Relaxed structures from a DFT study of an N dangling bond (backed by two Si and one Ga) near the interface of Si3N4 on the polar faces of GaN

They can include metastable forms and reference structures, such as a clean host or a free molecule. Learned potentials proposed many of the starting structures, and made any amorphous part.

A reaction's end (Ga75H22N146Si50, charge +1), relaxed in HSE06:
293
Lattice="11.4786 0 0 -0.4415 11.4701 0 -0.2932 -0.2245 23.9293" pbc="T T T"
H 7.246 10.298 0.029
N 10.161 1.231 0.448
N 0.029 6.63 0.54
N 9.183 4.405 0.686
N 6.994 1.965 0.821
N 3.84 2.713 0.842
N 0.762 3.566 0.837
N 6.129 4.98 0.764
N 2.167 8.858 0.842
N 10.539 9.637 0.795
N 4.304 11.089 0.781
N 1.688 0.433 0.865
N 3.056 5.776 0.888
N 8.305 7.358 0.932
N 5.266 8.079 0.906
N 7.418 10.402 1.016
Ga 8.739 2.499 1.255
Ga 9.232 10.971 1.323
Ga 0.404 1.681 1.363
Ga 5.692 3.173 1.414
Ga 10.951 4.875 1.415
Ga 4.753 6.262 1.42
Ga 1.781 7.03 1.368
Ga 10.135 7.84 1.352
Ga 0.842 10.183 1.398
Ga 6.531 0.27 1.455
Ga 3.377 0.901 1.46
Ga 2.582 4.083 1.469
Ga 7.845 5.562 1.457
Ga 3.917 9.338 1.499
Ga 7 8.614 1.568
N 0.356 1.742 3.342
N 8.799 2.505 3.276
N 10.969 4.833 3.338
N 10.107 7.846 3.316
N 9.221 10.938 3.305
N 6.534 0.195 3.41
N 3.478 0.947 3.412
N 5.655 3.261 3.376
N 2.571 3.999 3.413
N 7.876 5.549 3.38
N 4.817 6.317 3.392
N 1.692 7.09 3.357
N 3.911 9.365 3.42
N 0.816 10.123 3.372
N 7.004 8.613 3.473
Ga 1.684 0.452 3.986
Ga 10.094 1.237 3.992
Ga 7.014 1.996 3.957
Ga 3.902 2.733 4.031
Ga 0.803 3.51 3.997
Ga 9.213 4.269 3.979
Ga 6.104 5.03 4.02
Ga 3.025 5.806 3.978
Ga -0.051 6.601 4.015
Ga 8.353 7.333 4.016
Ga 2.124 8.861 4.025
Ga 10.532 9.646 3.977
Ga 7.457 10.427 4.011
Ga 5.23 8.083 4.061
Ga 4.346 11.157 4.061
N 7.01 1.986 5.938
N 9.218 4.275 5.934
N 3.024 5.803 5.949
N 10.531 9.646 5.94
N 1.693 0.457 5.966
N 10.097 1.223 5.96
N 3.904 2.74 5.986
N 0.811 3.51 5.956
N 6.117 5.032 5.965
N -0.064 6.581 5.964
N 8.345 7.343 5.96
N 5.228 8.095 5.999
N 2.134 8.874 5.977
N 7.456 10.414 5.969
N 4.346 11.158 6.011
Ga 6.562 0.208 6.599
Ga 3.449 0.963 6.624
Ga 0.385 1.731 6.619
Ga 8.768 2.494 6.578
Ga 5.675 3.244 6.586
Ga 2.578 4.023 6.595
Ga 10.983 4.788 6.586
Ga 7.887 5.552 6.559
Ga 4.784 6.298 6.595
Ga 1.714 7.082 6.589
Ga 10.106 7.875 6.596
Ga 7.006 8.621 6.572
Ga 3.897 9.37 6.614
Ga 0.812 10.151 6.615
Ga 9.221 10.911 6.605
N 8.766 2.498 8.538
N 5.67 3.239 8.546
N 10.997 4.789 8.542
N 7.883 5.565 8.501
N 4.79 6.287 8.548
N 1.719 7.085 8.536
N 6.999 8.623 8.524
N 6.552 0.195 8.579
N 3.454 0.961 8.593
N 0.396 1.726 8.599
N 2.581 4.017 8.56
N 10.112 7.901 8.551
N 3.895 9.356 8.565
N 0.821 10.148 8.593
N 9.221 10.907 8.573
Ga 9.211 4.304 9.119
Ga 6.133 5.02 9.148
Ga -0.052 6.598 9.133
Ga 8.339 7.351 9.116
Ga 5.238 8.076 9.134
Ga 10.094 1.228 9.183
Ga 7.002 1.99 9.168
Ga 3.9 2.752 9.21
Ga 0.837 3.514 9.235
Ga 3.015 5.798 9.194
Ga 2.13 8.854 9.212
Ga 7.454 10.389 9.17
Ga 4.322 11.136 9.18
Ga 1.709 0.44 9.28
Ga 10.553 9.672 9.272
N 9.204 4.345 11.046
N 8.346 7.378 11.035
N 10.071 1.242 11.131
N 6.148 4.985 11.105
N 3.007 5.802 11.145
N -0.061 6.632 11.056
N 5.248 8.038 11.08
N 7.005 1.98 11.157
N 3.902 2.758 11.176
N 0.832 3.527 11.238
N 2.139 8.826 11.177
N 7.441 10.389 11.16
N 4.307 11.083 11.153
N 1.73 0.424 11.274
N 10.564 9.736 11.315
Ga 6.523 0.187 11.623
Ga 10.964 4.866 11.649
Ga 8.796 2.575 11.685
Ga 7.878 5.623 11.712
Ga 4.8 6.241 11.701
Ga 10.093 7.891 11.731
Ga 7 8.575 11.701
Ga 3.917 9.247 11.725
Ga 0.36 1.714 11.847
Ga 5.669 3.231 11.762
Ga 1.668 7.042 11.812
Ga 9.151 10.992 11.829
Ga 3.494 0.974 11.85
Ga 2.603 4.056 11.922
Ga 0.931 10.1 12.011
H 0.203 1.515 13.389
H 3.824 1.122 13.45
N 8.949 2.959 13.536
H 4.934 10.827 13.504
N 6.111 0.045 13.561
N 10.79 5.194 13.585
N 8.079 5.775 13.631
N 5.021 6.085 13.597
N 9.986 7.814 13.629
N 6.971 8.281 13.597
N 1.381 7.11 13.736
N 2.949 4.272 13.801
N 4.042 8.649 13.757
N 5.584 3.146 13.884
N 9.019 0.005 13.954
H -0.022 4.532 14.008
N 1.567 9.798 13.966
H 6.553 3.413 14.088
Si 9.153 4.577 14.077
Si 8.394 7.416 14.152
Si 5.496 7.584 14.2
Si -0.237 6.826 14.266
H 4.172 9.508 14.298
Si 4.542 4.652 14.366
H 0.453 2.651 14.463
Si 2.35 8.303 14.491
H 9.33 10.975 14.483
Si 5.573 1.425 14.646
Si 8.862 1.732 14.696
Si 6.998 11.191 14.688
N 7.257 1.386 15.23
N 0.556 3.392 15.158
Si 2.176 3.908 15.272
Si 0.892 10.585 15.257
N 1.524 0.794 15.5
N 9.201 4.315 15.74
N 10.669 10.646 15.674
N 3.385 2.729 15.833
N 4.662 0.454 15.892
N 10.105 1.836 15.901
N 5.684 7.643 15.908
N 8.46 7.856 15.858
N 6.562 10.166 15.928
N -0.4 6.78 16.012
N 4.69 4.833 16.094
Si 10.615 3.46 16.174
N 2.793 8.028 16.173
Si -0.098 0.801 16.281
Si 3.011 1.175 16.281
H 9.03 5.094 16.361
N 1.941 5.248 16.402
Si 7.029 8.572 16.449
Si 9.799 7.577 16.902
Si 4.365 7.918 16.906
N 1.278 10.017 16.893
Si 5.261 10.86 16.946
Si 4.527 3.344 16.991
H 6.438 2.078 17.101
Si 3.429 5.392 17.212
Si 0.484 5.747 17.157
Si -0.374 10.195 17.299
N 4.228 9.572 17.514
N 11.066 4.21 17.613
Si 2.494 9.152 17.605
N 5.676 2.351 17.719
H 6.81 6.048 17.845
N 2.582 1.353 17.92
N 10.291 8.912 17.935
N -0.146 0.315 17.998
N 9.398 6.425 18.091
N 4.054 6.695 18.106
N 6.83 0.12 18.175
N 3.486 3.996 18.2
N 7.072 8.772 18.154
H 2.031 0.614 18.33
N 0.6 6.748 18.583
H 8.696 2.152 18.796
Si 7.928 5.987 18.803
Si 2.678 2.718 18.946
Si 7.361 10.363 18.887
N 9.655 2.209 19.117
Si 10.061 3.889 19.053
Si 5.874 1.278 19.168
N 8.356 4.424 19.344
N 2.106 8.841 19.334
Si 10.365 0.684 19.423
Si 10.567 6.51 19.379
N 8.974 10.675 19.492
Si 10.102 9.294 19.639
Si 6.5 8.121 19.725
Si 4.274 6.271 19.831
Si 1.599 7.26 19.939
N 4.974 -0.086 19.954
N 1.319 3.024 19.978
N 3.855 2.264 20.088
N 10.937 4.974 20.073
N 5.424 4.895 20.174
N 7.496 6.855 20.249
N 2.562 5.856 20.269
N 9.891 7.771 20.316
N 4.893 7.921 20.27
N 6.639 9.749 20.321
N 6.409 2.476 20.366
Si 7.112 4.046 20.445
N 2.138 0.317 20.501
Si 1.13 4.653 20.618
N -0.03 9.889 20.58
Si 1.715 10.059 20.577
Si 3.772 0.714 20.805
Si 4.901 3.354 20.76
Si 4.779 9.73 20.809
N 10.991 0.929 21.14
Si 1.131 1.594 21.061
H -0.388 10.7 21.099
N 0.691 7.356 21.544
Si 8.691 7.367 21.473
H 0.145 8.215 21.495
N 3.136 9.886 21.669
Si 7.261 10.087 21.921
N 8.37 0.273 22.155
N 7.36 4.301 22.178
N 0.773 4.824 22.323
N 8.197 8.736 22.323
N 4.512 3.624 22.411
N 9.544 6.02 22.359
N 5.527 10.141 22.403
H 7.568 0.817 22.489
N 4.072 0.933 22.475
Si 9.807 1.252 22.512
N 1.675 2.295 22.543
N 10.121 3.027 22.526
H 5.478 6.109 22.562
Si -0.169 6.229 22.646
Si 8.968 4.391 22.841
Si 5.78 4.715 22.944
Si 0.378 3.348 23.046
Si 4.052 10.824 22.962
Si 3.425 2.398 23.052
H 10.18 9.398 23.705
H 5.013 7.909 23.818
H 1.93 8.637 23.752
H 7.96 7.294 23.853

A reaction's end (Ga75H22N146Si50, charge +1), relaxed in HSE06:
293
Lattice="11.4786 0 0 -0.4415 11.4701 0 -0.2932 -0.2245 23.9293" pbc="T T T"
H 7.261 10.294 0.029
N 10.162 1.229 0.449
N 0.028 6.628 0.542
N 9.182 4.403 0.687
N 6.994 1.964 0.819
N 3.837 2.713 0.84
N 0.761 3.565 0.837
N 6.129 4.979 0.763
N 2.167 8.858 0.842
N 10.541 9.636 0.796
N 4.302 11.09 0.781
N 1.687 0.434 0.872
N 3.055 5.776 0.89
N 8.307 7.356 0.935
N 5.266 8.079 0.905
N 7.421 10.401 1.017
Ga 8.739 2.498 1.258
Ga 9.234 10.971 1.327
Ga 0.402 1.683 1.367
Ga 5.691 3.171 1.414
Ga 10.95 4.874 1.419
Ga 4.754 6.262 1.421
Ga 1.78 7.031 1.371
Ga 10.135 7.84 1.357
Ga 0.842 10.18 1.401
Ga 6.532 0.269 1.452
Ga 3.379 0.903 1.463
Ga 2.581 4.081 1.472
Ga 7.845 5.561 1.46
Ga 3.918 9.338 1.5
Ga 7.001 8.614 1.568
N 0.361 1.743 3.346
N 8.803 2.505 3.276
N 10.972 4.833 3.341
N 10.112 7.847 3.319
N 9.226 10.939 3.307
N 6.538 0.195 3.407
N 3.48 0.949 3.413
N 5.657 3.261 3.375
N 2.573 4.001 3.415
N 7.879 5.549 3.382
N 4.819 6.317 3.391
N 1.695 7.091 3.358
N 3.914 9.366 3.419
N 0.82 10.125 3.374
N 7.008 8.613 3.471
Ga 1.688 0.453 3.993
Ga 10.097 1.238 3.997
Ga 7.018 1.996 3.957
Ga 3.905 2.735 4.034
Ga 0.807 3.511 4.004
Ga 9.216 4.268 3.983
Ga 6.107 5.03 4.022
Ga 3.028 5.807 3.983
Ga -0.047 6.601 4.021
Ga 8.357 7.334 4.018
Ga 2.127 8.862 4.028
Ga 10.536 9.647 3.983
Ga 7.461 10.428 4.01
Ga 5.234 8.084 4.06
Ga 4.349 11.158 4.061
N 7.017 1.988 5.934
N 9.225 4.275 5.938
N 10.54 9.648 5.945
N 1.698 0.459 5.973
N 10.105 1.225 5.964
N 3.909 2.743 5.989
N 0.819 3.511 5.964
N 6.124 5.035 5.967
N 3.029 5.806 5.954
N -0.057 6.582 5.97
N 8.353 7.345 5.961
N 5.234 8.097 5.995
N 2.137 8.876 5.979
N 7.464 10.415 5.964
N 4.351 11.161 6.008
Ga 6.57 0.209 6.596
Ga 3.456 0.966 6.629
Ga 0.391 1.732 6.629
Ga 8.773 2.493 6.583
Ga 5.684 3.245 6.587
Ga 2.586 4.027 6.602
Ga 10.989 4.79 6.593
Ga 7.895 5.554 6.561
Ga 4.792 6.302 6.598
Ga 1.721 7.086 6.598
Ga 10.112 7.877 6.601
Ga 7.013 8.625 6.573
Ga 3.902 9.371 6.612
Ga 0.819 10.153 6.627
Ga 9.226 10.912 6.608
N 8.774 2.496 8.541
N 5.68 3.239 8.545
N 7.895 5.566 8.501
N 4.8 6.293 8.55
N 1.729 7.091 8.546
N 7.008 8.627 8.519
N 6.563 0.194 8.563
N 3.463 0.969 8.598
N 0.408 1.728 8.613
N 2.592 4.023 8.571
N 11.006 4.791 8.551
N 10.121 7.904 8.555
N 3.902 9.357 8.553
N 0.831 10.153 8.609
N 9.231 10.911 8.572
Ga 9.218 4.301 9.122
Ga 6.141 5.022 9.143
Ga -0.042 6.602 9.141
Ga 8.344 7.356 9.115
Ga 5.245 8.089 9.14
Ga 10.101 1.227 9.194
Ga 7.007 1.98 9.178
Ga 3.916 2.759 9.209
Ga 0.847 3.518 9.242
Ga 3.029 5.808 9.2
Ga 2.151 8.861 9.232
Ga 7.461 10.394 9.176
Ga 4.339 11.132 9.174
Ga 1.723 0.444 9.292
Ga 10.556 9.677 9.278
N 8.354 7.377 11.036
N 10.087 1.241 11.14
N 9.212 4.337 11.051
N 6.16 4.989 11.096
N -0.049 6.633 11.066
N 5.261 8.052 11.074
N 7.455 10.388 11.148
N 4.308 11.073 11.116
N 7.008 1.962 11.15
N 3.923 2.77 11.192
N 3.03 5.809 11.161
N 2.155 8.832 11.19
N 1.756 0.429 11.317
N 0.85 3.535 11.254
N 10.559 9.738 11.321
Ga 6.511 0.149 11.682
Ga 8.79 2.56 11.687
Ga 10.968 4.869 11.651
Ga 7.886 5.623 11.693
Ga 4.828 6.264 11.693
Ga 10.094 7.891 11.73
Ga 7.006 8.588 11.7
Ga 3.554 0.963 11.798
Ga 5.708 3.235 11.779
Ga 1.685 7.054 11.823
Ga 3.938 9.247 11.837
Ga 0.367 1.719 11.862
Ga 2.625 4.066 11.908
Ga 9.14 11 11.864
Ga 0.92 10.081 11.994
H 0.206 1.542 13.405
N 6.143 0 13.518
H 4.099 1.392 13.498
N 8.928 2.942 13.542
N 10.763 5.181 13.587
N 8.054 5.763 13.628
N 5.132 6.041 13.601
N 9.962 7.785 13.629
N 6.954 8.273 13.592
H 3.008 10.816 13.595
H 3.757 10.912 13.554
N 3.967 8.411 13.667
N 3 4.332 13.829
N 1.367 7.063 13.755
N 9.024 -0.015 13.94
N 5.646 3.174 13.88
H -0.052 4.515 14.006
N 1.456 9.667 13.982
H 6.613 3.415 14.111
Si 9.132 4.554 14.078
Si 8.361 7.411 14.158
Si 5.442 7.642 14.191
Si -0.261 6.804 14.28
Si 4.632 4.611 14.393
Si 5.514 1.336 14.489
H 0.475 2.659 14.465
Si 2.42 8.251 14.476
H 9.32 10.962 14.489
Si 6.953 11.168 14.627
Si 8.832 1.7 14.696
N 7.232 1.359 15.239
N 0.563 3.406 15.157
Si 2.164 3.957 15.302
Si 0.863 10.527 15.278
N 1.532 0.746 15.478
N 9.193 4.311 15.744
N 10.649 10.628 15.69
N 3.342 2.759 15.829
N 4.646 0.473 15.884
N 10.109 1.831 15.883
N 5.674 7.645 15.902
N 8.445 7.845 15.86
N 6.574 10.167 15.927
N -0.417 6.772 16.023
N 4.713 4.825 16.113
Si 3.02 1.166 16.248
Si 10.608 3.454 16.171
N 2.794 8.01 16.191
Si -0.103 0.786 16.27
H 9.03 5.095 16.36
N 1.946 5.276 16.425
Si 7.017 8.58 16.444
Si 9.781 7.572 16.909
Si 4.369 7.929 16.91
N 1.257 9.991 16.911
Si 5.25 10.868 16.903
H 6.387 2.022 17.05
Si 4.53 3.331 16.99
Si 3.447 5.4 17.226
Si 0.471 5.752 17.172
Si -0.392 10.188 17.317
N 4.22 9.581 17.514
N 11.061 4.207 17.611
Si 2.491 9.142 17.609
N 5.67 2.331 17.71
H 6.8 6.042 17.848
N 2.567 1.365 17.89
N 10.27 8.904 17.945
N -0.152 0.315 17.997
N 9.386 6.42 18.099
N 4.074 6.696 18.116
N 6.824 0.112 18.165
N 3.482 3.986 18.191
N 7.063 8.761 18.155
H 1.999 0.626 18.28
N 0.586 6.749 18.594
H 8.706 2.144 18.734
Si 7.915 5.983 18.808
Si 2.661 2.712 18.94
Si 7.35 10.357 18.876
N 9.644 2.206 19.112
Si 10.052 3.885 19.052
Si 5.882 1.263 19.155
N 8.347 4.418 19.345
N 2.105 8.834 19.34
Si 10.355 0.683 19.422
Si 10.553 6.508 19.388
N 8.964 10.673 19.491
Si 10.088 9.291 19.648
Si 6.494 8.12 19.727
Si 4.273 6.276 19.84
Si 1.592 7.258 19.945
N 4.968 -0.083 19.953
N 1.299 3.022 19.969
N 3.825 2.271 20.097
N 10.926 4.97 20.075
N 5.414 4.892 20.172
N 2.555 5.851 20.264
N 7.486 6.852 20.255
N 9.881 7.768 20.327
N 4.887 7.922 20.281
N 6.633 9.751 20.318
N 6.391 2.47 20.355
Si 7.105 4.033 20.444
N 2.131 0.315 20.489
Si 1.118 4.649 20.617
N -0.037 9.886 20.579
Si 1.71 10.057 20.574
Si 3.764 0.715 20.801
Si 4.889 3.351 20.756
Si 4.773 9.734 20.808
N 10.983 0.928 21.137
Si 1.123 1.592 21.055
H -0.392 10.701 21.095
N 0.685 7.353 21.549
Si 8.679 7.364 21.48
H 0.142 8.214 21.5
N 3.13 9.888 21.669
Si 7.253 10.088 21.919
N 8.364 0.273 22.158
N 7.356 4.29 22.177
N 0.767 4.822 22.323
N 8.186 8.736 22.325
N 4.508 3.622 22.41
N 9.537 6.017 22.364
N 5.521 10.144 22.401
H 7.565 0.814 22.502
N 4.064 0.932 22.473
Si 9.802 1.25 22.513
N 1.668 2.293 22.538
N 10.117 3.024 22.527
H 5.479 6.104 22.56
Si -0.176 6.227 22.649
Si 8.964 4.386 22.843
Si 5.779 4.71 22.944
Si 0.372 3.345 23.046
Si 4.046 10.825 22.961
Si 3.42 2.397 23.05
H 10.182 9.397 23.707
H 5.014 7.909 23.817
H 1.93 8.636 23.752
H 7.962 7.291 23.856
